Relaxed structures from a DFT study of the aqueous oxidation of the Ge-Sn bond of GeF3-SnH3 (a cluster model of GeSn) by H2O2; 3 further explicit waters, multistep oxidation

They can include metastable forms and fragments. Learned potentials proposed many of the starting structures.

The reactants' complex (3 F, 1 Ge, 11 H, 5 O and 1 Sn atoms, singlet), relaxed in B3LYP-D4 in a continuum of water:
21
pbc="F F F"
F -1.953 1.208 0.457
Ge -0.68 1.928 -0.581
F -1.042 3.634 -0.152
F 0.723 1.738 0.496
Sn -0.543 1.47 -3.201
O -0.808 -1.872 -0.554
O -0.05 -0.727 -0.985
O 2.337 -1.198 0.071
O 1.465 -1.026 2.647
O -1.222 -0.971 1.987
H -0.831 3.015 -3.857
H 1.04 0.9 -3.412
H -1.785 0.345 -3.465
H 0.875 -0.92 -0.645
H 2.659 -2.1 -0.075
H 2.099 -1.156 1.033
H 1.722 -0.197 3.078
H 0.493 -0.951 2.502
H -1.023 -1.646 0.388
H -1.89 -1.361 2.572
H -1.587 -0.112 1.697

The products' complex (3 F, 1 Ge, 11 H, 5 O and 1 Sn atoms, singlet), relaxed in B3LYP-D4 in a continuum of water:
21
pbc="F F F"
F 1.556 1.845 -1.084
Ge 0.059 0.899 -1.532
F 0.87 0.152 -2.981
F -1.422 -0.151 -1.748
Sn 2.354 -0.198 0.972
O 0.783 -0.458 -0.393
O -0.86 -2.394 0.501
O -0.638 2.337 -2.415
O -0.785 1.63 0.178
O -1.537 -0.121 1.95
H 1.916 1.181 1.856
H 3.704 -0.074 -0.046
H 2.198 -1.674 1.808
H -1.341 -0.998 1.548
H -0.426 -3.159 0.912
H -1.446 2.076 -2.881
H 0.16 -1.196 -0.157
H -1.075 0.948 0.874
H -1.553 2.191 -0.016
H -1.537 -2.764 -0.089
H -0.981 -0.073 2.743

An intermediate (3 F, 1 Ge, 11 H, 5 O and 1 Sn atoms, singlet), relaxed in B3LYP-D4 in a continuum of water:
21
pbc="F F F"
F -2.811 0.921 -1.98
Ge -3.624 0.877 -0.278
F -2.753 -0.737 0.156
F -2.215 1.894 0.476
Sn 1.517 0.405 1.393
O -0.553 -2.297 -1.689
O -0.444 -2.009 -0.28
O 2.832 -0.694 3.109
O 0.311 1.507 -0.149
O -0.273 0.284 -2.459
H 2.407 -0.408 0.207
H 2.119 1.855 2.031
H 0.177 -0.321 2.129
H -0.363 -1.412 -2.097
H -1.298 -1.553 -0.082
H 0.071 0.599 -3.309
H 3.789 -0.536 3.034
H -0.625 1.69 0.126
H 0.226 1.047 -1.03
H 2.735 -1.662 3.116
H -1.223 0.55 -2.423

An intermediate (3 F, 1 Ge, 11 H, 5 O and 1 Sn atoms, singlet), relaxed in B3LYP-D4 in a continuum of water:
21
pbc="F F F"
F 0.087 -2.588 3.573
Ge 0.846 -2.247 1.958
F 1.93 -0.891 2.579
F 2.117 -3.539 2.087
Sn -0.636 -1.541 -0.472
O -0.825 2.186 1.091
O 0.064 2.31 -0.031
O 2.314 1.223 0.857
O -1.268 1.77 -2.395
O -1.701 -0.822 -2.394
H 0.804 -0.902 -1.089
H -1.071 -3.148 -0.777
H -1.647 -0.588 0.503
H -1.249 1.319 0.94
H 0.911 1.881 0.299
H 2.833 1.886 1.339
H 2.188 0.487 1.493
H -0.702 2.068 -3.124
H -0.75 1.948 -1.574
H -2.658 -0.989 -2.402
H -1.585 0.178 -2.462

An intermediate (3 F, 1 Ge, 11 H, 5 O and 1 Sn atoms, singlet), relaxed in B3LYP-D4 in a continuum of water:
21
pbc="F F F"
F 1.769 1.863 -0.622
Ge 1.209 0.119 -0.695
F -0.426 0.645 -1.24
F 1.113 0.067 1.105
Sn 3.03 -1.062 -2.214
O -1.923 0.94 2.238
O -0.649 1.368 2.754
O -2.134 2.404 0.027
O 0.208 -1.831 -0.401
O -1.72 -1.683 1.397
H 2.131 -2.107 -3.211
H 3.795 0.21 -3.045
H 4.037 -1.87 -1.106
H -2.055 1.537 1.443
H -1.747 3.289 0.116
H -0.559 -1.789 0.251
H -1.497 1.901 -0.518
H -0.007 0.886 2.187
H -0.155 -2.195 -1.226
H -1.824 -0.746 1.691
H -2.594 -1.946 1.068

An intermediate (3 F, 1 Ge, 11 H, 5 O and 1 Sn atoms, singlet), relaxed in B3LYP-D4 in a continuum of water:
21
pbc="F F F"
F 0.949 1.165 2.644
Ge 2.686 1.061 1.912
F 2.179 2.098 0.426
F 2.253 -0.557 1.011
Sn 0.737 -1.933 -2.527
O -2.313 0.84 2.173
O -1.412 1.822 1.627
O -2.06 -1.314 0.584
O 0.377 -0.802 -0.752
O -0.165 1.668 -0.859
H 1.187 -3.404 -1.815
H 1.963 -1.031 -3.278
H -0.813 -1.835 -3.206
H -2.221 0.066 1.547
H -0.546 1.599 2.053
H 0.121 0.199 -0.877
H -0.79 1.741 -0.102
H 1.117 -0.788 -0.078
H -1.207 -1.231 0.106
H -2.733 -1.337 -0.113
H 0.69 1.972 -0.478

An intermediate (3 F, 1 Ge, 11 H, 5 O and 1 Sn atoms, singlet), relaxed in B3LYP-D4 in a continuum of water:
21
pbc="F F F"
F -1.543 1.74 1.696
Ge -1.807 0.25 2.817
F -2.871 -0.603 1.501
F -0.255 -0.603 2.177
Sn 1.431 -1.741 -1.678
O 0.051 -0.185 -1.124
O 0.297 1.05 -1.814
O 0.723 2.44 0.35
O -2.396 -0.508 -1.088
O 2.184 0.489 1.66
H 2.853 -1.031 -1.093
H 0.722 -2.979 -0.762
H 1.219 -1.778 -3.359
H -1.009 -0.347 -1.149
H 0.481 1.661 -1.022
H -0.117 2.284 0.834
H 1.358 1.836 0.806
H -2.628 -0.576 -0.126
H -2.662 -1.351 -1.49
H 2.623 -0.065 0.996
H 1.347 0.017 1.865
